Relaxed structures from a DFT study of the reaction MoF* → Mo* + F* on Mo(110) precovered with 10.7 F per nm²

They can include metastable forms and reference structures, such as a clean host or a free molecule. Learned potentials proposed many of the starting structures, and made any amorphous part.

A slab (F12Mo64), relaxed in rev-vdW-DF2 with the first 32 atoms held:
76
Lattice="10.9074 0 0 -3.6358 10.2836 0 0 0 22.5" pbc="T T F"
Mo 0 0 6
Mo 2.727 0 6
Mo 5.454 0 6
Mo 8.181 0 6
Mo -0.909 2.571 6
Mo 1.818 2.571 6
Mo 4.545 2.571 6
Mo 7.272 2.571 6
Mo -1.818 5.142 6
Mo 0.909 5.142 6
Mo 3.636 5.142 6
Mo 6.363 5.142 6
Mo -2.727 7.713 6
Mo 0 7.713 6
Mo 2.727 7.713 6
Mo 5.454 7.713 6
Mo 0.909 1.285 8.226
Mo 3.636 1.285 8.226
Mo 6.363 1.285 8.226
Mo 9.089 1.285 8.226
Mo 0 3.856 8.226
Mo 2.727 3.856 8.226
Mo 5.454 3.856 8.226
Mo 8.181 3.856 8.226
Mo -0.909 6.427 8.226
Mo 1.818 6.427 8.226
Mo 4.545 6.427 8.226
Mo 7.272 6.427 8.226
Mo -1.818 8.998 8.226
Mo 0.909 8.998 8.226
Mo 3.636 8.998 8.226
Mo 6.363 8.998 8.226
Mo 9.991 2.545 10.445
Mo 4.533 2.583 10.427
Mo 9.09 5.128 10.437
Mo 3.617 5.158 10.414
Mo 2.711 7.712 10.44
Mo 5.456 7.704 10.422
Mo 8.182 7.695 10.42
Mo 1.802 10.277 10.434
Mo 7.27 10.264 10.414
Mo 1.843 2.554 10.54
Mo 7.298 2.552 10.506
Mo 0.928 5.128 10.541
Mo 6.402 5.126 10.457
Mo 4.53 10.283 10.464
Mo 0.009 7.7 10.562
Mo -0.895 10.279 10.561
Mo 5.386 3.931 12.506
Mo 4.575 6.496 12.518
Mo 6.437 8.918 12.532
Mo 6.296 1.325 12.601
Mo -0.054 3.878 12.613
Mo -0.959 6.443 12.604
Mo 7.245 6.385 12.605
Mo 3.69 9.03 12.57
Mo 9.25 1.204 12.71
Mo 0.783 1.259 12.688
Mo 8.313 3.858 12.747
Mo -1.955 8.953 12.706
Mo 3.831 1.286 12.767
Mo 2.963 3.914 12.799
Mo 2.004 6.491 12.809
Mo 1.08 9.026 12.755
F 6.522 2.997 14.007
F 7.487 0.353 14.061
F 0.927 2.814 14.107
F 0.129 5.418 14.067
F 1.692 0.176 14.196
F -1.133 7.816 14.215
F 3.454 2.558 14.348
F 9.041 2.555 14.295
F 7.943 5.305 14.272
F 2.652 5.219 14.375
F 1.543 7.751 14.37
F 0.627 10.244 14.353
